Relaxed surfaces of HoNaC4Al4 (P-3m1)

Miller indices refer to the conventional cell with roughly a = 3.4 Å, c = 12.3 Å. A slab's termination, or an adsorbate's site, needn't be the most stable one. Unless it was free, the lattice is the bulk crystal's, which may come from another functional.

A (0001) slab (8 Al, 8 C, 2 Ho and 2 Na atoms), relaxed in r2SCAN:
20
Lattice="3.4183 0 0 0 5.9206 0 0 0 28.121" pbc="T T F"
Na 0 0.176 7.974
Al 0 3.884 9.719
C 1.709 4.947 9.665
C 0 1.944 9.773
Al 1.709 1.021 10.014
Al 1.709 4.884 11.725
Al 0 2.015 11.781
C 1.709 0.981 12.429
C 0 3.949 12.508
Ho 0 5.914 14.028
Ho 1.709 2.967 14.093
C 1.709 4.932 15.613
C 0 1.979 15.692
Al 1.709 0.945 16.34
Al 0 3.997 16.396
Al 0 1.939 18.107
C 1.709 1.016 18.348
Al 1.709 4.997 18.402
C 0 3.934 18.456
Na 1.709 2.785 20.148

A (01-12) slab (16 Al, 16 C, 4 Ho and 4 Na atoms), relaxed in r2SCAN:
40
Lattice="3.4183 0 0 0 14.0858 0 0 0 25.0954" pbc="T T F"
Al 1.709 3.901 7.989
Na 1.709 7.385 7.971
Al 0 11.174 7.986
C 1.709 12.289 8.28
C 0 4.652 8.43
Ho 0 14.083 8.471
C 0 9.354 8.666
C 1.709 1.941 8.792
Al 0 2.83 9.476
Al 1.709 9.823 9.475
Al 0 5.51 10.232
Al 1.709 12.394 10.384
C 0 13.464 10.944
C 1.709 5.981 11.11
Ho 1.709 1.19 11.237
Na 0 8.273 11.216
C 1.709 10.578 11.319
C 0 3.071 11.488
Al 1.709 4.151 11.984
Al 0 11.166 12.108
Al 1.709 6.653 12.988
Al 0 13.668 13.112
C 1.709 0.662 13.608
C 0 7.24 13.777
Ho 0 2.542 13.859
Na 1.709 9.546 13.88
C 0 11.838 13.986
C 1.709 4.355 14.152
Al 0 5.424 14.711
Al 1.709 12.309 14.864
Al 1.709 0.903 15.62
Al 0 7.996 15.62
C 0 1.792 16.304
C 1.709 8.465 16.429
Ho 1.709 3.735 16.624
C 1.709 13.167 16.665
C 0 5.53 16.816
Al 1.709 6.645 17.11
Na 0 10.434 17.124
Al 0 13.918 17.106

A (01-11) slab (32 Al, 32 C, 8 Ho and 8 Na atoms), relaxed in r2SCAN:
80
Lattice="6.8366 0 0 -1.7091 13.1194 0 0 0 26.8759" pbc="T T F"
Na 0 7.947 6.47
Al 1.705 10.617 7.925
Al 5.131 10.617 7.925
C 1.671 8.719 8.133
C 5.166 8.719 8.132
C 3.418 11.643 8.436
C 0 11.651 8.456
Al 3.418 8.822 8.921
Ho -0.001 0.162 9.045
Ho 3.419 0.164 9.046
Al 0 8.904 9.069
Al 1.712 3.985 9.467
Al 5.125 3.985 9.466
C 1.71 1.955 9.83
C 5.127 1.955 9.83
C 0 4.648 10.087
C 3.418 4.647 10.1
Na 1.719 6.817 10.185
Na 5.118 6.818 10.187
Al 0 11.183 10.527
Al 3.418 11.156 10.484
Al -0.001 2.651 10.692
Al 3.419 2.652 10.697
C 3.418 9.152 10.937
C 0 9.185 11.018
C 1.714 12.112 11.294
C 5.123 12.112 11.295
Al 1.727 9.478 11.889
Al 5.109 9.479 11.889
Ho 5.128 0.648 12.001
Ho 1.708 0.657 12.006
Al 0 4.977 12.078
Al 3.418 4.972 12.092
C 0.001 2.469 12.702
C 3.418 2.475 12.706
C 1.703 5.345 13.009
C 5.134 5.344 13.009
Na 0 7.576 13.419
Al 1.713 11.759 13.391
Al 5.124 11.761 13.393
Al 1.706 3.364 13.485
Al 5.131 3.363 13.483
Na 3.419 7.548 13.456
C 1.715 9.778 13.866
C 5.121 9.779 13.867
C 0.001 12.648 14.17
C 3.418 12.655 14.174
Al 3.418 10.146 14.798
Al 0 10.151 14.784
Ho 3.419 1.347 14.87
Ho -0.001 1.356 14.875
Al 1.691 5.646 14.987
Al 5.146 5.644 14.987
C 1.704 3.011 15.582
C 5.132 3.011 15.581
C 3.418 5.938 15.858
C 0 5.972 15.939
Al -0.001 12.472 16.179
Al 3.419 12.472 16.184
Al 3.418 3.94 16.349
Al 0 3.968 16.392
Na 1.699 8.306 16.691
Na 5.137 8.305 16.689
C 0 10.477 16.776
C 3.418 10.475 16.789
C 0.001 0.049 17.046
C 3.418 0.049 17.046
Al 1.707 11.139 17.409
Al 5.13 11.138 17.409
Ho 1.708 1.84 17.83
Ho 5.128 1.842 17.831
Al 3.418 6.219 17.806
Al 0 6.301 17.955
C 0 3.48 18.44
C 3.418 3.472 18.419
C 1.747 6.404 18.743
C 5.089 6.405 18.743
Al 1.713 4.506 18.951
Al 5.123 4.506 18.951
Na 3.418 7.176 20.406

A (0001) slab (4 Al, 4 C, 1 Ho and 1 Na atoms), relaxed in r2SCAN with the first 3 atoms held:
10
Lattice="3.4183 0 0 -1.7091 2.9603 0 0 0 26.0727" pbc="T T F"
Ho 0 0 12.012
C 0 1.974 13.609
Al 1.709 0.987 14.316
Al 1.709 0.987 7.553
C 0 1.974 7.717
Al 0 1.974 9.707
C 1.709 0.987 10.557
Al 0 1.974 16.072
C 1.709 0.987 16.382
Na 0 0 18.218

A (10-10) slab (32 Al, 32 C, 8 Ho and 8 Na atoms), relaxed in r2SCAN:
80
Lattice="6.8366 0 0 0 12.781 0 0 0 27.1813" pbc="T T F"
Na 0 8.115 6.939
Ho 0 0.59 7.78
C 1.671 8.609 8.703
C 5.166 8.609 8.703
C 1.585 1.851 8.836
C 5.251 1.851 8.836
Al 1.716 10.508 8.84
Al 5.12 10.508 8.84
Al 1.667 3.883 8.928
Al 5.17 3.883 8.928
C 0 11.554 9.394
Al 3.418 8.641 9.54
Al 3.418 2.195 9.561
C 3.418 4.309 9.597
Al 0 8.551 9.647
C 0 4.447 9.741
C 3.418 11.243 9.674
Al 0 2.355 9.971
Na 1.793 6.39 10.339
Na 5.043 6.39 10.339
Ho 1.747 0.051 10.608
Ho 5.089 0.051 10.608
C 3.418 1.689 11.628
Al 3.418 4.05 11.607
C 3.418 8.412 11.564
C 0 8.473 11.604
Al 0 10.49 11.623
Al 3.418 10.463 11.584
Al 0 4.373 11.73
C 0 1.551 11.776
C 1.728 4.361 12.642
C 5.108 4.361 12.642
Al 1.72 8.583 12.553
Al 5.116 8.583 12.553
C 1.7 11.196 12.551
C 5.137 11.196 12.551
Al 1.68 2.323 12.667
Al 5.157 2.323 12.667
Na 3.418 6.296 13.435
Ho 3.418 0.014 13.596
Ho 0 12.767 13.586
Na 0 6.485 13.747
C 1.69 8.42 14.539
C 5.147 8.42 14.539
Al 1.739 10.458 14.514
Al 5.098 10.458 14.514
C 1.718 1.585 14.63
C 5.118 1.585 14.63
Al 1.698 4.198 14.629
Al 5.139 4.198 14.629
C 3.418 11.23 15.406
Al 3.418 8.408 15.451
Al 0 2.318 15.597
Al 3.418 2.291 15.558
C 3.418 4.308 15.577
C 0 4.369 15.617
Al 0 8.731 15.574
C 0 11.092 15.553
Ho 1.671 12.73 16.573
Ho 5.165 12.73 16.573
Na 1.625 6.391 16.843
Na 5.212 6.391 16.843
Al 3.418 10.426 17.21
C 3.418 8.334 17.44
C 0 1.538 17.508
Al 3.418 4.23 17.534
Al 0 4.14 17.642
C 0 8.472 17.585
Al 0 10.586 17.621
C 3.418 1.227 17.787
Al 1.702 2.273 18.341
Al 5.135 2.273 18.341
Al 1.751 8.898 18.253
Al 5.085 8.898 18.253
C 1.833 10.93 18.345
C 5.003 10.93 18.345
C 1.747 4.172 18.478
C 5.089 4.172 18.478
Ho 3.418 12.192 19.401
Na 3.418 4.666 20.242

A (10-10) slab (16 Al, 16 C, 4 Ho and 4 Na atoms), relaxed in r2SCAN:
40
Lattice="3.4183 0 0 0 12.781 0 0 0 28.168" pbc="T T F"
C 1.709 8.48 7.973
Al 1.709 10.37 7.983
Al 0 8.449 8.727
C 0 11.325 8.701
Ho 1.709 12.776 9.571
Na 1.709 6.387 9.7
Al 0 10.43 10.602
C 0 1.643 10.723
Al 0 3.686 10.77
C 0 8.372 10.763
C 1.709 4.27 11.47
C 1.709 11.174 11.609
Al 1.709 2.125 11.68
Al 1.709 8.606 11.703
Na 0 6.359 12.57
Ho 0 12.688 12.588
Al 1.709 4.109 13.52
C 1.709 1.597 13.624
Al 1.709 10.49 13.612
C 1.709 8.453 13.705
C 0 4.328 14.463
C 0 11.184 14.544
Al 0 2.292 14.556
Al 0 8.672 14.648
Ho 1.709 0.093 15.58
Na 1.709 6.422 15.598
Al 0 4.175 16.465
Al 0 10.656 16.488
C 0 1.607 16.559
C 0 8.511 16.698
C 1.709 4.409 17.405
Al 1.709 9.095 17.398
C 1.709 11.138 17.445
Al 1.709 2.352 17.566
Na 0 6.394 18.468
Ho 0 0.005 18.597
Al 1.709 4.332 19.441
C 1.709 1.456 19.467
Al 0 2.412 20.185
C 0 4.301 20.195

A (10-11) slab (32 Al, 32 C, 8 Ho and 8 Na atoms), relaxed in r2SCAN:
80
Lattice="6.8366 0 0 1.7091 13.1194 0 0 0 26.9128" pbc="T T F"
C 5.12 7.949 7.948
C 1.716 7.95 7.946
Ho 6.839 12.788 7.871
Al 1.742 9.796 8.339
Al 5.095 9.796 8.338
Al 6.837 7.73 8.657
Al 3.417 7.8 8.747
C 6.837 10.697 9.142
C 3.545 0.751 9.157
C 6.71 0.757 9.16
Na 1.721 5.513 9.192
Na 5.116 5.544 9.262
C 3.418 10.435 9.332
Al 3.463 2.699 9.664
Al 6.794 2.71 9.68
Al 1.708 0.915 9.914
Al 5.128 0.996 10.349
C 1.714 3.076 10.366
Ho 1.75 11.722 10.532
Ho 5.087 11.723 10.531
C 5.124 3.169 10.552
C 6.834 7.254 10.632
C 3.419 7.219 10.68
Al 3.42 9.245 11.037
Al 6.834 9.265 10.977
Al 1.697 7.267 11.639
Al 5.138 7.258 11.65
C 1.708 0.055 11.856
Na 3.381 4.839 11.919
C 6.837 13.045 11.997
Na 6.858 4.904 12.069
C 1.688 9.736 12.122
C 5.148 9.74 12.124
Al 1.706 2.365 12.309
Al 5.127 2.563 12.493
Al 3.426 0.449 12.993
Al 6.827 0.449 12.996
C 3.388 2.463 13.362
C 6.864 2.465 13.37
Ho 6.836 11.1 13.432
C 1.681 6.646 13.543
Ho 3.418 11.131 13.481
C 5.157 6.648 13.551
Al 1.718 8.662 13.917
Al 5.12 8.663 13.92
Al 3.418 6.548 14.42
Al 6.839 6.746 14.604
Na 1.688 4.207 14.844
C 1.73 12.495 14.791
C 5.107 12.491 14.788
C 3.418 9.186 14.916
Na 5.165 4.273 14.994
C 6.838 9.056 15.057
Al 6.848 1.845 15.273
Al 3.408 1.854 15.263
Al 3.421 12.966 15.936
Al 6.835 12.986 15.876
C 5.126 1.893 16.233
C 1.712 1.858 16.281
C 3.421 5.943 16.361
Ho 1.668 10.509 16.381
Ho 5.168 10.508 16.382
C 6.832 6.035 16.547
Al 3.417 8.116 16.564
Al 6.837 8.197 16.999
Al 1.752 6.402 17.233
Al 5.082 6.412 17.248
C 6.836 11.796 17.581
Na 3.43 3.568 17.651
Na 6.825 3.599 17.721
C 1.836 8.355 17.753
C 5.001 8.361 17.755
C 3.418 11.534 17.771
Al 5.128 1.312 18.166
Al 1.709 1.381 18.256
Al 1.677 12.435 18.573
Al 5.16 12.435 18.574
C 3.425 1.162 18.965
C 6.83 1.161 18.967
Ho 3.415 9.442 19.042
